Relaxed crystal structures

Ti4MoN4 (I4/m), relaxed in r2SCAN:
{"group": "I4/m", "cell": {"a": 6.643, "c": 4.238}, "sites": [["Ti", "8h", 0.1948, 0.3969, 0], ["Mo", "2a", 0, 0, 0], ["N", "8h", 0.1027, 0.695, 0]]}

Ti32N31 (Pm-3m), no spin, relaxed in r2SCAN:
{"group": "Pm-3m", "cell": {"a": 8.464}, "sites": [["Ti", "6e", 0.2592, 0, 0], ["Ti", "6f", 0.251, 0.5, 0.5], ["Ti", "12h", 0.2515, 0.5, 0], ["Ti", "8g", 0.2476, 0.2476, 0.2476], ["N", "1b", 0.5, 0.5, 0.5], ["N", "3c", 0, 0.5, 0.5], ["N", "3d", 0.5, 0, 0], ["N", "12i", 0, 0.2495, 0.2495], ["N", "12j", 0.5, 0.2503, 0.2503]]}

LiCrTi2N4 (Imma), relaxed in r2SCAN:
{"group": "Imma", "cell": {"a": 5.917, "b": 8.291, "c": 5.929}, "sites": [["Li", "4c", 0.25, 0.25, 0.25], ["Cr", "4a", 0, 0, 0], ["Ti", "4b", 0, 0, 0.5], ["Ti", "4d", 0.25, 0.25, 0.75], ["N", "4e", 0, 0.25, 0.5126], ["N", "4e", 0, 0.25, 0.9842], ["N", "8g", 0.25, 0.5034, 0.25]]}

LiTi2N3 (Immm), relaxed in r2SCAN:
{"group": "Immm", "cell": {"a": 2.976, "b": 9.091, "c": 4.119}, "sites": [["Li", "2a", 0, 0, 0], ["Ti", "4g", 0, 0.3372, 0], ["N", "2c", 0.5, 0.5, 0], ["N", "4h", 0, 0.3143, 0.5]]}

LiCrTi2N4 (Imma), relaxed in PBEsol:
{"group": "Imma", "cell": {"a": 5.86, "b": 8.192, "c": 5.861}, "sites": [["Li", "4c", 0.25, 0.25, 0.25], ["Cr", "4a", 0, 0, 0], ["Ti", "4b", 0, 0, 0.5], ["Ti", "4d", 0.25, 0.25, 0.75], ["N", "4e", 0, 0.25, 0.5116], ["N", "4e", 0, 0.25, 0.9895], ["N", "8g", 0.25, 0.5014, 0.25]]}

LiTi7N8 (Pmmm), relaxed in r2SCAN:
{"group": "Pmmm", "cell": {"a": 5.967, "b": 8.417, "c": 2.983}, "sites": [["Li", "1a", 0, 0, 0], ["Ti", "1b", 0.5, 0, 0], ["Ti", "1e", 0, 0.5, 0], ["Ti", "1f", 0.5, 0.5, 0], ["Ti", "4z", 0.2461, 0.2388, 0.5], ["N", "2j", 0.259, 0, 0.5], ["N", "2l", 0.2486, 0.5, 0.5], ["N", "2m", 0, 0.2516, 0], ["N", "2o", 0.5, 0.2494, 0]]}

Al4Ti12N7 (P63mc), no spin, relaxed in r2SCAN:
{"group": "P6_3mc", "cell": {"a": 5.953, "c": 18.529}, "sites": [["Ti", "2a", 0, 0, 0], ["Ti", "6c", 0.5048, 0.4952, -0.0035], ["Ti", "2b", "1/3", "2/3", 0.6258], ["Ti", "6c", 0.1626, 0.8374, 0.1293], ["Ti", "2b", "1/3", "2/3", 0.8712], ["Ti", "6c", 0.166, 0.834, 0.369], ["Al", "2a", 0, 0, 0.2493], ["Al", "6c", 0.5008, 0.4992, 0.2487], ["N", "6c", 0.166, 0.834, 0.5652], ["N", "2b", "1/3", "2/3", 0.4311], ["N", "6c", 0.167, 0.833, 0.9318]]}

Hf2TiN2 (C2/m), relaxed in r2SCAN:
{"group": "C2/m", "cell": {"a": 10.046, "b": 4.618, "c": 6.15, "beta": 114.09}, "sites": [["Hf", "4i", 0.0182, 0, 0.2659], ["Hf", "4i", 0.3258, 0, 0.8957], ["Ti", "4i", 0.3525, 0, 0.3972], ["N", "4i", 0.1696, 0, 0.0856], ["N", "4i", 0.4943, 0, 0.7496]]}
